Relaxed structures: Fm-3m Au(111) on Cc Cu2SnS3(010)

11 cells of Au(111) on 2 of Cu2SnS3(010), with [21-3] along [101]; the film is strained by +4.5% and −1.8% in the plane and −1.8% along its normal. The learned potential PET-MAD placed the film on the substrate, for up to three pairs of terminations. DFT then relaxed up to 6 Å on each side of the interface, with the rest of the substrate held and the rest of the film rigid, and the same atoms of each slab alone.

The interface (Au55Cu32S48Sn16), relaxed in r2SCAN+rVV10:
151
Lattice="-4.3878 6.2501 0 -8.8374 -6.2501 0 0 0 46.08" pbc="T T F"
S -10.974 -0.594 6.625
S -4.362 -0.594 6.625
S -8.676 -3.862 6.682
S -6.452 2.388 6.682
Sn -10.728 -2.849 7.302
Sn -4.116 -2.849 7.302
Cu -8.486 -5.966 7.357
Cu -6.261 0.284 7.357
Cu -7.728 -3.109 8.628
S -7.777 -0.799 8.596
S -1.165 -0.799 8.596
Cu -9.973 -0.039 8.621
Cu -3.36 -0.039 8.621
Cu -5.503 3.141 8.628
S -9.98 2.286 8.826
S -3.368 2.287 8.826
S -8.857 -3.797 10.549
Sn -13.149 -0.056 10.507
Sn -6.536 -0.056 10.507
S -6.633 2.453 10.549
Cu -11.063 -3.06 10.604
Cu -4.45 -3.06 10.604
S -10.859 -0.774 10.613
S -4.247 -0.774 10.613
Cu -9.942 0.071 12.51
Cu -3.33 0.071 12.51
S -9.742 2.352 12.548
S -3.13 2.352 12.548
Sn -7.642 -3.162 12.644
S -7.745 -0.661 12.609
S -1.133 -0.66 12.609
Sn -5.417 3.088 12.644
S -11.055 -0.787 14.312
S -4.442 -0.787 14.312
Cu -10.978 -3.067 14.427
Cu -4.365 -3.067 14.427
Cu -8.784 -6.192 14.456
Cu -6.559 0.058 14.456
S -8.861 -3.912 14.57
S -6.636 2.338 14.57
Sn -9.836 -0.037 16.238
Sn -3.223 -0.037 16.238
S -5.551 -3.786 16.273
S -7.548 -0.773 16.334
S -3.326 2.465 16.273
S -5.324 5.477 16.334
Cu -7.748 -3.054 16.372
Cu -5.523 3.196 16.372
Cu -8.861 -6.179 18.243
Cu -6.636 0.071 18.243
S -8.661 -3.898 18.281
S -11.052 -0.66 18.342
S -4.439 -0.661 18.342
S -6.436 2.352 18.281
Sn -10.948 -3.162 18.377
Sn -8.724 3.088 18.377
S -7.748 -0.787 20.045
S -1.136 -0.787 20.045
Cu -7.671 -3.067 20.159
Cu -9.865 0.058 20.189
Cu -3.253 0.058 20.189
Cu -5.447 3.183 20.159
S -5.554 -3.912 20.303
S -3.33 2.338 20.303
S -8.858 -3.785 22.006
Sn -13.142 -0.037 21.971
Sn -6.53 -0.037 21.971
S -6.633 2.465 22.006
Cu -11.054 -3.054 22.105
Cu -4.442 -3.054 22.105
S -10.855 -0.773 22.067
S -4.242 -0.773 22.067
Cu -9.94 0.082 23.97
Cu -3.319 0.064 23.975
S -9.709 2.334 24.006
S -3.16 2.322 23.962
Sn -7.615 -3.164 24.117
S -7.77 -0.654 24.058
S -1.156 -0.655 24.066
Sn -5.435 3.09 24.153
S -11.143 -0.799 25.68
S -4.481 -0.817 25.696
Cu -11.011 -3.052 25.793
Cu -8.826 -6.138 25.941
Cu -6.551 0.102 25.868
Cu -8.678 3.169 25.866
S -8.897 -3.87 26.035
S -6.561 2.36 26.159
S -5.515 -3.85 27.629
Cu -7.518 -2.866 27.556
S -1.145 -0.777 27.67
S -7.66 -0.639 27.693
Sn -10.105 -0.064 27.741
S -3.061 2.375 27.703
Sn -3.568 -0.108 27.843
Cu -5.144 3.255 27.9
Au -10.478 -3.658 29.905
Au -4.72 -1.257 30.026
Au -7.254 0.313 30.006
Au -6.88 3.172 30.03
Au -8.072 -5.276 30.075
Au -7.808 -2.516 30.148
Au -4.623 1.525 30.109
Au -9.632 2.245 30.09
Au -10.263 -0.817 30.213
Au -1.878 -0.217 30.197
Au -4.05 4.3 30.163
Au -6.951 -4.032 32.433
Au -4.187 -2.858 32.415
Au -9.428 -2.311 32.433
Au -6.557 -1.199 32.377
Au -3.74 -0.023 32.419
Au -8.959 0.53 32.37
Au -0.97 1.143 32.427
Au -6.225 1.612 32.414
Au -3.351 2.775 32.414
Au -11.852 -0.604 32.483
Au -5.778 4.447 32.471
Au -8.688 -3.877 34.736
Au -5.879 -2.74 34.736
Au -11.087 -2.172 34.736
Au -3.07 -1.604 34.736
Au -8.278 -1.036 34.736
Au -5.469 0.101 34.736
Au -10.677 0.669 34.736
Au -2.66 1.237 34.736
Au -7.868 1.805 34.736
Au -5.059 2.942 34.736
Au -4.649 5.783 34.736
Au -8.009 -5.399 37.057
Au -10.408 -3.694 37.057
Au -7.598 -2.558 37.057
Au -4.789 -1.422 37.057
Au -9.997 -0.854 37.057
Au -1.98 -0.285 37.057
Au -7.188 0.283 37.057
Au -4.379 1.419 37.057
Au -9.587 1.987 37.057
Au -6.778 3.124 37.057
Au -3.969 4.26 37.057
Au -6.921 -4.086 39.431
Au -9.32 -2.381 39.431
Au -6.51 -1.245 39.431
Au -11.719 -0.677 39.431
Au -3.701 -0.108 39.431
Au -8.909 0.46 39.431
Au -0.892 1.028 39.431
Au -6.1 1.596 39.431
Au -3.291 2.732 39.431
Au -8.499 3.301 39.431
Au -5.69 4.437 39.431

The strained slab of Fm-3m Au(111) alone (Au55), relaxed in r2SCAN+rVV10:
55
Lattice="-4.3878 6.2501 0 -8.8374 -6.2501 0 0 0 22.4" pbc="T T F"
Au -8.125 -5.291 6.54
Au -10.523 -3.586 6.54
Au -7.716 -2.449 6.542
Au -4.904 -1.313 6.541
Au -10.114 -0.744 6.54
Au -2.096 -0.177 6.539
Au -7.302 0.392 6.542
Au -4.493 1.528 6.54
Au -9.703 2.097 6.542
Au -6.894 3.232 6.54
Au -4.083 4.369 6.539
Au -7.003 -4.016 8.884
Au -4.192 -2.879 8.885
Au -9.402 -2.312 8.885
Au -6.591 -1.175 8.885
Au -11.8 -0.606 8.885
Au -3.782 -0.038 8.885
Au -8.991 0.529 8.885
Au -0.974 1.098 8.884
Au -6.181 1.666 8.885
Au -3.373 2.803 8.884
Au -5.771 4.507 8.884
Au -8.688 -3.876 11.2
Au -5.879 -2.74 11.2
Au -11.087 -2.171 11.2
Au -3.07 -1.603 11.2
Au -8.278 -1.035 11.2
Au -5.468 0.101 11.2
Au -10.677 0.67 11.2
Au -2.659 1.238 11.2
Au -7.867 1.806 11.2
Au -5.058 2.942 11.2
Au -4.648 5.783 11.2
Au -8.008 -5.398 13.521
Au -10.407 -3.694 13.521
Au -7.598 -2.557 13.521
Au -4.789 -1.421 13.521
Au -9.997 -0.853 13.521
Au -1.98 -0.285 13.521
Au -7.188 0.284 13.521
Au -4.379 1.42 13.521
Au -9.587 1.988 13.521
Au -6.778 3.124 13.521
Au -3.969 4.261 13.521
Au -6.92 -4.085 15.895
Au -9.319 -2.381 15.895
Au -6.51 -1.244 15.895
Au -11.718 -0.676 15.895
Au -3.701 -0.108 15.895
Au -8.909 0.46 15.895
Au -0.892 1.029 15.895
Au -6.1 1.597 15.895
Au -3.291 2.733 15.895
Au -8.499 3.301 15.895
Au -5.69 4.438 15.895

The interface (Au55Cu32S48Sn16), relaxed in r2SCAN+rVV10:
151
Lattice="-4.3878 6.2501 0 -8.8374 -6.2501 0 0 0 48" pbc="T T F"
S -7.597 -0.4 6.662
S -0.985 -0.4 6.662
Cu -9.453 -0.398 7.648
Cu -2.84 -0.398 7.648
Sn -8.854 -6.187 8.742
Sn -6.629 0.063 8.742
S -8.769 -3.705 8.894
S -6.544 2.545 8.894
S -10.976 -0.795 9.061
S -4.363 -0.795 9.061
Cu -10.746 -2.948 9.55
Cu -8.521 3.302 9.55
Cu -9.883 -0.013 10.915
Cu -3.27 -0.013 10.915
Sn -7.655 -3.153 11.021
S -7.689 -0.648 10.958
S -1.076 -0.648 10.958
S -9.787 2.267 11.002
S -3.174 2.267 11.002
Sn -5.431 3.097 11.021
S -11.055 -0.787 12.702
S -4.442 -0.787 12.702
Cu -8.784 -6.192 12.846
Cu -10.978 -3.067 12.817
Cu -4.365 -3.067 12.817
Cu -6.559 0.058 12.846
S -8.861 -3.912 12.961
S -6.636 2.338 12.961
Sn -9.836 -0.037 14.629
Sn -3.223 -0.037 14.629
S -5.551 -3.786 14.664
S -7.548 -0.773 14.725
S -3.326 2.465 14.664
S -5.324 5.477 14.725
Cu -7.748 -3.054 14.763
Cu -5.523 3.196 14.763
Cu -8.861 -6.179 16.633
Cu -6.636 0.071 16.633
S -8.661 -3.898 16.671
S -11.052 -0.66 16.732
S -4.439 -0.661 16.732
S -6.436 2.352 16.671
Sn -10.948 -3.162 16.767
Sn -8.724 3.088 16.767
S -7.748 -0.787 18.435
S -1.136 -0.787 18.435
Cu -7.671 -3.067 18.55
Cu -5.447 3.183 18.55
Cu -9.865 0.058 18.579
Cu -3.253 0.058 18.579
S -5.554 -3.912 18.694
S -3.33 2.338 18.694
S -8.858 -3.785 20.397
Sn -13.142 -0.037 20.361
Sn -6.53 -0.037 20.361
S -6.633 2.465 20.397
Cu -11.054 -3.054 20.496
Cu -4.442 -3.054 20.496
S -10.855 -0.773 20.458
S -4.242 -0.773 20.458
Cu -9.942 0.071 22.366
Cu -3.33 0.071 22.366
S -9.742 2.352 22.404
S -3.13 2.352 22.404
Sn -7.642 -3.162 22.5
S -7.745 -0.661 22.465
S -1.133 -0.66 22.465
Sn -5.417 3.088 22.5
S -11.055 -0.787 24.168
S -4.442 -0.787 24.168
Cu -8.784 -6.192 24.312
Cu -10.978 -3.067 24.283
Cu -4.365 -3.067 24.283
Cu -6.559 0.058 24.312
S -8.876 -3.922 24.41
S -6.635 2.343 24.431
S -5.539 -3.826 26.079
Sn -9.895 -0.068 26.147
Sn -3.265 -0.038 26.143
S -3.291 2.471 26.119
Cu -7.697 -3.099 26.178
S -7.596 -0.823 26.152
Cu -5.459 3.18 26.218
S -5.349 5.461 26.2
Cu -6.367 0.216 27.644
Cu -8.586 -5.94 27.686
S -8.655 -3.774 28.122
S -6.42 2.365 28.128
S -4.444 -0.747 28.215
Sn -8.76 3.038 28.218
Sn -10.971 -3.098 28.272
S -11.049 -0.617 28.309
S -3.233 1.689 29.804
Cu -7.809 -2.998 30.029
S -10.091 2.197 30.044
Cu -5.335 2.536 30.022
Au -9.781 -2.555 31.76
Au -6.181 4.25 31.837
Au -4.48 -3.048 31.928
Au -7.056 -1.387 31.906
Au -12.242 -0.878 31.898
Au -9.45 0.181 31.931
Au -1.391 0.76 31.93
Au -6.636 1.376 31.937
Au -4.288 -0.28 31.97
Au -7.615 -4.384 32.143
Au -3.74 2.615 32.075
Au -9.228 -4.161 34.347
Au -6.307 -3.034 34.263
Au -11.508 -2.426 34.294
Au -3.511 -1.9 34.268
Au -8.725 -1.346 34.29
Au -5.95 -0.198 34.301
Au -11.094 0.368 34.306
Au -3.108 0.932 34.298
Au -8.337 1.509 34.278
Au -5.505 2.645 34.298
Au -5.115 5.475 34.288
Au -8.431 -5.768 36.61
Au -8.021 -2.927 36.61
Au -5.212 -1.791 36.61
Au -10.42 -1.223 36.61
Au -2.403 -0.654 36.61
Au -7.611 -0.086 36.61
Au -4.802 1.05 36.61
Au -10.01 1.618 36.61
Au -1.993 2.187 36.61
Au -7.201 2.755 36.61
Au -4.392 3.891 36.61
Au -7.342 -4.45 38.931
Au -9.741 -2.745 38.931
Au -6.932 -1.609 38.931
Au -12.14 -1.041 38.931
Au -4.123 -0.472 38.931
Au -9.331 0.096 38.931
Au -1.314 0.664 38.931
Au -6.522 1.232 38.931
Au -3.713 2.369 38.931
Au -8.921 2.937 38.931
Au -6.112 4.073 38.931
Au -9.063 -4.273 41.305
Au -6.254 -3.136 41.305
Au -3.445 -2 41.305
Au -8.653 -1.432 41.305
Au -5.844 -0.295 41.305
Au -11.052 0.273 41.305
Au -3.035 0.841 41.305
Au -8.243 1.409 41.305
Au -5.434 2.545 41.305
Au -2.625 3.682 41.305
Au -5.024 5.386 41.305
